Relaxed surfaces of NbAl (Cmmm)

Miller indices refer to the conventional cell with roughly a = 3.8 Å, b = 4.2 Å, c = 4.2 Å. A slab's termination, or an adsorbate's site, needn't be the most stable one. Unless it was free, the lattice is the bulk crystal's, which may come from another functional.

A (111) slab (4 Al and 4 Nb atoms), relaxed in r2SCAN:
8
Lattice="2.817 0 0 0.3372 5.0744 0 0 0 21.7809" pbc="T T F"
Al 1.848 4.035 7.272
Nb 0.34 1.494 7.494
Nb 2.775 0.007 9.71
Al 1.574 2.545 9.717
Al 1.243 0.988 12.064
Nb 2.859 3.526 12.071
Nb 2.477 2.039 14.286
Al 1.307 4.572 14.509

A (111) slab with H added as an adsorbate (16 Al, 1 H and 16 Nb atoms), relaxed in r2SCAN with the first 16 atoms held:
33
Lattice="-5.2968 5.0744 0 -5.9713 -5.0744 0 0 0 21.7809" pbc="T T F"
Al -9.758 -1.039 6.022
Al -6.941 -1.039 6.022
Al -4.124 -1.039 6.022
Al -1.307 -1.039 6.022
Nb -5.631 -3.58 6.244
Nb -8.111 1.494 6.244
Nb -5.294 1.494 6.244
Nb -2.477 1.494 6.244
Al -7.214 -2.529 8.467
Al -4.397 -2.529 8.467
Nb -8.493 0.007 8.46
Nb -5.676 0.007 8.46
Nb -2.859 0.007 8.46
Nb -0.042 0.007 8.46
Al -6.877 2.545 8.467
Al -4.06 2.545 8.467
Nb -8.749 -1.543 10.831
Nb -5.933 -1.543 10.837
Nb -3.122 -1.536 10.824
Al -10.035 0.99 10.818
Al -7.208 0.995 10.804
Al -4.392 1.002 10.799
Al -1.586 0.99 10.809
Nb -5.6 3.532 10.821
Nb -8.81 2.018 13.048
Nb -5.974 2.024 13.032
Nb -3.184 2.023 13.045
Nb -6.333 -3.033 13.057
Al -4.661 -0.47 13.212
Al -1.84 -0.508 13.24
Al -10.311 -0.503 13.271
Al -7.502 -0.497 13.259
H -4.871 -2.207 14.179

A (111) slab with H added as an adsorbate (16 Al, 1 H and 16 Nb atoms), relaxed in r2SCAN with the first 16 atoms held:
33
Lattice="-5.2968 5.0744 0 -5.9713 -5.0744 0 0 0 21.7809" pbc="T T F"
Al -9.758 -1.039 6.022
Al -6.941 -1.039 6.022
Al -4.124 -1.039 6.022
Al -1.307 -1.039 6.022
Nb -5.631 -3.58 6.244
Nb -8.111 1.494 6.244
Nb -5.294 1.494 6.244
Nb -2.477 1.494 6.244
Al -7.214 -2.529 8.467
Al -4.397 -2.529 8.467
Nb -8.493 0.007 8.46
Nb -5.676 0.007 8.46
Nb -2.859 0.007 8.46
Nb -0.042 0.007 8.46
Al -6.877 2.545 8.467
Al -4.06 2.545 8.467
Nb -5.933 -1.55 10.809
Nb -3.121 -1.553 10.818
Nb -8.747 -1.541 10.818
Al -10.029 0.993 10.817
Al -7.203 0.983 10.811
Al -4.397 0.984 10.81
Al -1.574 0.99 10.818
Nb -5.593 3.534 10.841
Nb -8.745 2.018 13.031
Nb -5.964 2 13.04
Nb -3.185 2.029 13.026
Nb -6.289 -3.088 13.064
Al -10.263 -0.541 13.247
Al -1.872 -0.536 13.239
Al -7.467 -0.543 13.279
Al -4.667 -0.544 13.262
H -6.282 -4.669 14.129
